Relaxed surfaces of Ag2MgGeO4 (I-4)

Miller indices refer to the conventional cell with roughly a = 5.1 Å, c = 8.8 Å. A slab's termination, or an adsorbate's site, needn't be the most stable one. Unless it was free, the lattice is the bulk crystal's, which may come from another functional.

A (100) slab (10 Ag, 5 Ge, 5 Mg and 20 O atoms), relaxed in r2SCAN:
40
Lattice="5.0592 0 0 0 8.5912 0 0 0 26.8856" pbc="T T F"
O 1.125 1.301 7.533
O 4.494 3.779 7.59
Ge 0.044 2.328 8.381
Ag 0.401 5.64 8.42
Mg 2.34 0.261 8.493
Ag 2.571 3.881 8.61
O 3.871 1.232 9.097
O 1.712 7.277 9.466
O 0.87 3.055 9.815
O 3.731 5.397 10.193
Ag 0.048 0.071 10.76
Ge 2.53 6.467 10.84
Ag 2.62 2.048 11.005
Mg 0.012 4.299 11.052
O 1.315 5.577 11.77
O 3.299 7.612 11.932
O 4.196 3.139 12.341
O 1.142 1.046 12.603
Ge 0 2.08 13.443
Ag 2.53 4.41 13.443
Ag 0 6.572 13.443
Mg 2.53 8.561 13.443
O 3.917 1.046 14.283
O 0.863 3.139 14.544
O 1.76 7.612 14.954
O 3.744 5.577 15.116
Mg 5.047 4.299 15.833
Ag 2.439 2.048 15.881
Ge 2.529 6.467 16.046
Ag 5.011 0.071 16.126
O 1.328 5.397 16.693
O 4.189 3.055 17.071
O 3.348 7.277 17.419
O 1.188 1.232 17.788
Ag 2.488 3.881 18.275
Mg 2.719 0.261 18.393
Ge 5.015 2.328 18.505
Ag 4.658 5.64 18.465
O 0.566 3.779 19.296
O 3.934 1.301 19.352

A (100) slab (14 Ag, 7 Ge, 7 Mg and 28 O atoms), relaxed in r2SCAN with the first 20 atoms held:
56
Lattice="5.0592 0 0 0 8.5912 0 0 0 31.9448" pbc="T T F"
Mg 2.53 0 13.443
Ge 0 2.148 13.443
Ag 2.53 4.296 13.443
Ag 0 6.443 13.443
O 3.876 1.134 14.267
O 0.824 3.161 14.626
O 1.705 7.457 14.789
O 3.713 5.43 15.148
Ag 0 0 15.972
Ag 2.53 2.148 15.972
Mg 0 4.296 15.972
Ge 2.53 6.443 15.972
O 1.346 5.43 16.797
O 3.354 7.457 17.156
O 4.235 3.161 17.318
O 1.184 1.134 17.678
Mg 2.53 0 18.502
Ge 0 2.148 18.502
Ag 2.53 4.296 18.502
Ag 0 6.443 18.502
O 1.128 1.285 7.522
O 4.517 3.785 7.582
Ge 0.063 2.33 8.369
Ag 0.433 5.661 8.399
Mg 2.355 0.274 8.501
Ag 2.6 3.899 8.609
O 3.884 1.251 9.104
O 1.728 7.3 9.487
O 0.904 3.054 9.793
O 3.779 5.444 10.162
Ag 0.068 0.088 10.784
Ge 2.565 6.48 10.845
Ag 2.644 2.064 11.01
Mg 0.052 4.325 11.004
O 1.375 5.546 11.757
O 3.327 7.62 11.95
O 4.239 3.198 12.311
O 1.151 1.108 12.624
O 3.909 1.108 19.321
O 0.821 3.198 19.634
O 1.733 7.62 19.995
O 3.684 5.546 20.188
Ag 2.415 2.064 20.934
Mg 5.007 4.325 20.941
Ge 2.494 6.48 21.1
Ag 4.991 0.088 21.161
O 1.28 5.444 21.783
O 4.155 3.054 22.152
O 3.331 7.3 22.458
O 1.176 1.251 22.841
Ag 2.459 3.899 23.335
Mg 2.705 0.274 23.444
Ag 4.627 5.661 23.546
Ge 4.996 2.33 23.576
O 3.932 1.285 24.422
O 0.542 3.785 24.363

A (101) slab (12 Ag, 6 Ge, 6 Mg and 24 O atoms), relaxed in r2SCAN with the first 18 atoms held:
48
Lattice="5.0554 0 0 0 9.9717 0 0 0 27.4727" pbc="T T F"
Ag 0 4.275 11.558
Ag 2.528 9.261 11.558
O 3.708 2.538 12.516
O 1.18 7.524 12.516
Mg 0 1.141 12.647
Mg 2.528 6.127 12.647
O 1.706 4.464 13.232
O 4.234 9.449 13.232
Ge 2.528 2.993 13.736
Ge 0 7.979 13.736
O 1.348 1.705 13.931
O 3.875 6.691 13.931
Ag 0 4.846 14.826
Ag 2.528 9.831 14.826
O 3.349 3.267 15.266
O 0.821 8.253 15.266
Ag 0 1.712 15.915
Ag 2.528 6.698 15.915
O 1.021 0.099 8.004
Ag 2.311 1.866 7.953
O 3.588 5.238 8.038
Mg 4.872 3.982 8.506
Mg 2.233 8.686 8.498
O 4.341 2.165 8.661
O 1.546 7.021 8.971
Ge 4.968 0.626 9.271
Ge 2.499 5.608 9.324
O 3.729 9.375 9.434
O 1.401 4.216 9.494
Ag 4.931 7.489 10.554
Ag 2.401 2.529 10.702
O 0.72 0.843 10.813
O 3.334 5.787 10.877
O 1.211 4.973 16.736
Mg 2.544 3.588 16.982
O 3.775 9.95 16.956
Mg 0.07 8.539 17.123
O 1.697 1.868 17.389
O 4.394 6.844 17.763
Ge 2.552 0.492 18.146
Ge 0.125 5.302 18.126
O 3.977 4.043 18.174
O 1.489 9.098 18.327
Ag 0 1.976 18.903
Ag 2.363 7.067 18.9
O 1.173 5.248 19.536
O 3.124 1.258 19.627
Ag 2.233 3.336 19.84

A (101) slab (6 Ag, 3 Ge, 3 Mg and 12 O atoms), relaxed in r2SCAN with the first 8 atoms held:
24
Lattice="5.0554 0 0 -2.5277 4.9858 0 0 0 26.5146" pbc="T T F"
O 3.708 2.538 11.558
Mg 0 1.141 11.689
O 1.706 4.464 12.274
Ge 2.528 2.993 12.778
O 1.348 1.705 12.973
Ag 0 4.846 13.868
O 3.349 3.267 14.308
Ag 0 1.712 14.957
O 1.203 0.092 7.208
Mg -0.081 3.734 7.559
O -0.758 2.026 7.983
Ge 0.056 0.54 8.399
O 1.399 4.231 8.663
Ag 2.542 2.254 9.367
O 0.84 0.812 9.984
Ag -0.004 4.287 10.585
O 3.697 0.051 15.96
Mg 2.53 3.631 16.002
O 1.767 2.014 16.841
Ge 2.551 0.47 17.243
O -1.178 4.173 17.33
Ag -0.134 2.156 18.084
O 3.401 0.655 18.773
Ag 2.145 3.8 18.887

A (123) slab (12 Ag, 6 Ge, 6 Mg and 24 O atoms), relaxed in r2SCAN with the first 21 atoms held:
48
Lattice="5.59 0 0 -2.286 11.0708 0 0 0 26.0583" pbc="T T F"
O -0.632 10.71 10.75
Ag 4.322 5.51 11.036
O -0.156 7.596 10.957
Ag 1.527 3.778 11.48
O 2.142 6.079 11.759
Mg 4.322 2.047 11.923
Ge 1.527 0.315 12.367
O 2.467 1.798 12.453
O -0.632 3.784 12.524
O 5.434 0.671 12.731
Ag 2.036 9.655 12.811
Ag -0.759 7.923 13.255
O -0.144 10.224 13.534
Mg 2.036 6.192 13.698
Ge -0.759 4.46 14.142
O 0.181 5.943 14.228
O 2.672 7.929 14.299
O 3.148 4.816 14.506
Ag 2.036 2.729 14.586
Ag 4.831 0.998 15.029
O -0.144 3.299 15.309
O 0.359 2.889 7.692
Mg 1.457 4.519 8.433
O 3.05 3.449 8.61
Ge 4.707 3.049 8.893
O 1.699 6.412 8.903
Ag 1.751 1.59 9.265
O 0.017 4.294 9.811
O 4.609 1.673 10.032
Ag 1.844 10.683 10.015
Ge 1.495 7.098 10.449
Mg -1.301 8.957 10.363
O 2.42 8.646 10.551
Mg -0.277 10.379 15.464
Ge 2.525 8.552 15.938
Ag -0.495 6.934 16.126
O 3.471 10.042 16.068
O 2.667 1.024 16.154
O 0.808 8.897 16.243
Ag 2.949 5.304 17.116
O 3.104 7.415 17.134
Mg -0.341 3.226 17.193
O 3.431 3.318 17.711
Ge 2.543 1.796 17.77
Ag 5.314 0.185 17.965
O 0.877 2.15 18.116
Ag 0.607 9.84 18.22
O 3.265 0.727 18.957

A (213) slab (12 Ag, 6 Ge, 6 Mg and 24 O atoms), relaxed in r2SCAN with the first 20 atoms held:
48
Lattice="5.59 0 0 2.286 11.0708 0 0 0 25.9049" pbc="T T F"
O 5.159 6.716 10.848
O 2.192 7.839 11.147
Mg 3.304 6.243 11.193
O 5.484 9.555 11.173
O 0.382 0.864 11.606
Ge 6.099 7.975 11.637
Ag 3.304 9.706 12.081
Ag 3.813 0.367 12.524
O 2.873 2.571 12.623
O 5.495 3.694 12.922
O 3.198 5.41 12.948
Mg 1.018 2.098 12.968
Ge 3.813 3.83 13.412
O 5.972 7.79 13.38
Ag 6.608 5.561 13.856
Ag 3.813 7.293 14.299
O 2.873 9.497 14.398
O 0.912 1.265 14.723
Mg 6.608 9.024 14.743
O 5.495 10.619 14.696
O 2.017 4.135 7.18
O 4.607 5.215 7.711
O 2.287 6.957 7.659
Ag 2.829 2.293 7.923
Mg 5.859 3.847 7.9
Ge 2.917 5.388 8.057
Ag 5.839 6.948 8.675
Ag 2.523 8.741 8.767
O 7.509 10.8 9.038
O 5.522 2.516 9.231
O 2.212 0.775 9.315
Mg 5.733 10.464 9.573
O 2.638 5.023 9.792
Ge 0.547 0.982 9.856
Ag 3.633 2.971 10.524
Ag 6.278 4.581 10.982
O 3.51 3.564 15.133
O 5.029 5.749 15.331
Ge 3.803 10.729 15.283
Ag 4.208 1.457 15.419
Ag 1.087 3.177 15.904
O 6.765 7.884 16.347
Mg 3.508 5.136 16.484
Ge 6.004 6.378 16.718
O 1.606 5.08 16.912
O 3.602 10.448 16.954
Ag 3.783 8.354 17.282
O 4.563 6.354 17.758
